Relaxed structures: Pnnm OsP2(101) on P4/nmm LaOF(100)

2 cells of OsP2(101) on 3 of LaOF(100), with [10-1] along [001]; the film is strained by +3.3% and −1.3% in the plane and +0.2% along its normal. The learned potential PET-MAD placed the film on the substrate, for up to three pairs of terminations. DFT then relaxed up to 6 Å on each side of the interface, with the rest of the substrate held and the rest of the film rigid, and the same atoms of each slab alone.

The interface (27 F, 27 La, 27 O, 36 Os and 72 P atoms), relaxed in r2SCAN+rVV10:
189
Lattice="0 5.7971 0 -12.1761 0 0 0 0 53.76" pbc="T T F"
O -12.172 0.122 7.105
O -8.114 0.122 7.105
O -4.055 0.122 7.105
La -10.148 1.296 7.194
La -6.089 1.296 7.194
La -2.03 1.296 7.194
F -12.17 2.889 7.177
F -8.111 2.889 7.177
F -4.052 2.889 7.177
La -8.118 4.572 9.034
La -4.059 4.572 9.034
La -0.001 4.572 9.034
O -10.148 0.053 9.103
O -6.09 0.053 9.103
O -2.031 0.053 9.103
F -10.146 2.913 9.125
F -6.088 2.913 9.125
F -2.029 2.913 9.125
La -10.148 1.248 11.191
La -6.09 1.248 11.191
La -2.031 1.248 11.191
F -8.117 2.899 11.157
F -4.058 2.899 11.157
F 0 2.899 11.157
O -8.118 5.788 11.151
O -4.059 5.788 11.151
O 0 5.788 11.151
O -10.147 0 13.193
O -6.088 0 13.193
O -2.029 0 13.193
F -10.147 2.899 13.193
F -6.088 2.899 13.193
F -2.029 2.899 13.193
La -8.117 4.543 13.193
La -4.059 4.543 13.193
La 0 4.543 13.193
O -8.117 0 15.222
O -4.059 0 15.222
O 0 0 15.222
La -10.147 1.254 15.222
La -6.088 1.254 15.222
La -2.029 1.254 15.222
F -8.117 2.899 15.222
F -4.059 2.899 15.222
F 0 2.899 15.222
O -10.147 0 17.252
O -6.088 0 17.252
O -2.029 0 17.252
F -10.147 2.899 17.252
F -6.088 2.899 17.252
F -2.029 2.899 17.252
La -8.117 4.543 17.252
La -4.059 4.543 17.252
La 0 4.543 17.252
F -4.05 2.89 19.221
O -4.069 0.024 19.289
La -6.109 1.247 19.259
La -10.166 1.259 19.287
La -2.014 1.269 19.277
F -8.136 2.904 19.304
F -0.016 2.911 19.284
O -12.147 5.788 19.301
O -8.162 5.77 19.291
F -10.235 2.946 21.231
F -6.036 2.939 21.163
F -2.039 2.93 21.24
O -1.937 0.03 21.327
La -8.173 4.5 21.328
La -4.037 4.552 21.314
O -6.226 5.772 21.318
O -10.148 0.05 21.436
La -0.009 4.554 21.403
F -8.143 2.491 22.742
O -4.076 0.181 23.076
La -5.937 1.365 23.124
F -0.035 2.775 23.066
F -4.065 2.886 23.097
La -2.09 1.297 23.299
La -10.269 1.344 23.357
O -12.125 0.032 23.688
O -8.31 5.557 23.802
P -8.218 5.303 25.42
P -2.295 5.217 25.666
Os -0.051 0.217 25.933
P -6.847 2.394 25.86
P -0.775 2.416 25.919
Os -9.024 3.166 26.133
Os -6.126 0.264 26.205
Os -2.916 3.126 26.188
P -9.872 0.938 26.346
P -3.824 0.946 26.3
P -11.299 3.878 26.318
P -5.251 3.888 26.294
P -0.81 0.841 28.132
P -6.923 0.811 28.219
P -8.349 3.746 28.196
P -2.256 3.737 28.248
Os -9.174 1.509 28.578
Os -3.052 1.491 28.599
Os -6.09 4.385 28.613
Os -12.167 4.456 28.56
P -11.417 2.232 28.983
P -5.319 2.206 29.006
P -9.933 5.132 28.987
P -3.846 5.121 29.005
P -8.366 2.243 30.711
P -2.277 2.243 30.711
P -6.876 5.154 30.704
P -0.788 5.154 30.704
Os -9.144 0.049 31.123
Os -3.056 0.049 31.123
Os -6.098 2.948 31.122
Os -0.01 2.948 31.122
P -11.412 0.743 31.541
P -5.324 0.743 31.541
P -9.918 3.656 31.533
P -3.83 3.656 31.533
P -8.366 0.799 33.257
P -2.277 0.799 33.257
P -6.876 3.709 33.25
P -0.788 3.709 33.25
Os -6.098 1.503 33.668
Os -0.01 1.503 33.668
Os -9.144 4.402 33.669
Os -3.056 4.402 33.669
P -9.918 2.211 34.079
P -3.83 2.211 34.079
P -11.412 5.096 34.087
P -5.324 5.096 34.087
P -6.876 2.265 35.796
P -0.788 2.265 35.796
P -8.366 5.151 35.803
P -2.277 5.151 35.803
Os -6.098 0.059 36.214
Os -0.01 0.059 36.214
Os -9.144 2.957 36.215
Os -3.056 2.957 36.215
P -9.918 0.766 36.625
P -3.83 0.766 36.625
P -11.412 3.651 36.633
P -5.324 3.651 36.633
P -6.876 0.82 38.342
P -0.788 0.82 38.342
P -8.366 3.707 38.349
P -2.277 3.707 38.349
Os -9.144 1.512 38.761
Os -3.056 1.512 38.761
Os -6.098 4.411 38.76
Os -0.01 4.411 38.76
P -11.412 2.207 39.179
P -5.324 2.207 39.179
P -9.918 5.119 39.171
P -3.83 5.119 39.171
P -8.366 2.262 40.895
P -2.277 2.262 40.895
P -6.876 5.173 40.888
P -0.788 5.173 40.888
Os -9.144 0.068 41.307
Os -3.056 0.068 41.307
Os -6.098 2.967 41.306
Os -0.01 2.967 41.306
P -11.412 0.762 41.725
P -5.324 0.762 41.725
P -9.918 3.674 41.717
P -3.83 3.674 41.717
P -8.355 0.781 43.424
P -2.267 0.781 43.424
P -6.888 3.681 43.418
P -0.8 3.681 43.418
Os -6.109 1.49 43.825
Os -0.021 1.49 43.825
Os -9.135 4.388 43.823
Os -3.047 4.388 43.823
P -9.926 2.174 44.226
P -3.838 2.174 44.226
P -11.407 5.073 44.229
P -5.319 5.073 44.229
P -6.89 2.095 46.157
P -0.802 2.095 46.157
P -8.355 4.992 46.157
P -2.267 4.992 46.157
Os -9.235 2.795 46.265
Os -3.147 2.795 46.265
Os -12.1 5.696 46.267
Os -6.012 5.696 46.267
P -9.961 0.659 46.673
P -3.873 0.659 46.673
P -11.375 3.559 46.668
P -5.287 3.559 46.668

The strained slab of Pnnm OsP2(101) alone (36 Os and 72 P atoms), relaxed in r2SCAN+rVV10:
108
Lattice="0 5.7971 0 -12.1761 0 0 0 0 34.56" pbc="T T F"
P -7.007 2.369 6.805
P -0.919 2.369 6.804
P -8.422 5.267 6.808
P -2.334 5.267 6.808
Os -6.285 0.228 7.205
Os -0.197 0.228 7.205
Os -9.143 3.127 7.206
Os -3.055 3.127 7.206
P -10.038 0.939 7.374
P -3.95 0.939 7.374
P -11.479 3.837 7.375
P -5.39 3.837 7.375
P -6.995 0.828 9.263
P -0.907 0.828 9.263
P -8.434 3.725 9.264
P -2.346 3.725 9.264
Os -9.253 1.506 9.657
Os -3.165 1.506 9.657
Os -6.175 4.406 9.657
Os -0.087 4.406 9.657
P -11.5 2.217 10.061
P -5.412 2.217 10.061
P -10.016 5.116 10.059
P -3.928 5.116 10.059
P -8.458 2.242 11.777
P -2.37 2.242 11.777
P -6.969 5.152 11.771
P -0.881 5.152 11.771
Os -9.236 0.048 12.189
Os -3.148 0.048 12.189
Os -6.19 2.947 12.188
Os -0.102 2.947 12.188
P -11.505 0.742 12.607
P -5.417 0.742 12.607
P -10.011 3.654 12.599
P -3.923 3.654 12.599
P -8.458 0.797 14.323
P -2.37 0.797 14.323
P -6.969 3.708 14.316
P -0.881 3.708 14.316
Os -6.19 1.502 14.734
Os -0.102 1.502 14.734
Os -9.236 4.4 14.735
Os -3.148 4.4 14.735
P -10.011 2.21 15.145
P -3.923 2.21 15.145
P -11.505 5.095 15.153
P -5.417 5.095 15.153
P -6.969 2.263 16.863
P -0.881 2.263 16.863
P -8.458 5.15 16.869
P -2.37 5.15 16.869
Os -6.19 0.057 17.28
Os -0.102 0.057 17.28
Os -9.236 2.956 17.281
Os -3.148 2.956 17.281
P -10.011 0.765 17.691
P -3.923 0.765 17.691
P -11.505 3.65 17.699
P -5.417 3.65 17.699
P -6.969 0.819 19.409
P -0.881 0.819 19.409
P -8.458 3.705 19.415
P -2.37 3.705 19.415
Os -9.236 1.511 19.827
Os -3.148 1.511 19.827
Os -6.19 4.41 19.826
Os -0.102 4.41 19.826
P -11.505 2.205 20.245
P -5.417 2.205 20.245
P -10.011 5.118 20.237
P -3.923 5.118 20.237
P -8.458 2.261 21.961
P -2.37 2.261 21.961
P -6.969 5.171 21.955
P -0.881 5.171 21.955
Os -9.236 0.067 22.373
Os -3.148 0.067 22.373
Os -6.19 2.965 22.372
Os -0.102 2.965 22.372
P -11.505 0.761 22.791
P -5.417 0.761 22.791
P -10.011 3.673 22.783
P -3.923 3.673 22.783
P -8.448 0.78 24.49
P -2.36 0.78 24.49
P -6.98 3.68 24.484
P -0.892 3.68 24.484
Os -6.201 1.489 24.891
Os -0.113 1.489 24.891
Os -9.227 4.387 24.889
Os -3.139 4.387 24.889
P -10.018 2.173 25.292
P -3.93 2.173 25.292
P -11.5 5.071 25.295
P -5.412 5.071 25.295
P -6.983 2.093 27.223
P -0.895 2.093 27.223
P -8.448 4.991 27.223
P -2.36 4.991 27.223
Os -9.327 2.793 27.331
Os -3.239 2.793 27.331
Os -6.104 5.694 27.334
Os -0.016 5.694 27.334
P -10.053 0.658 27.739
P -3.965 0.658 27.739
P -11.467 3.558 27.734
P -5.379 3.558 27.734
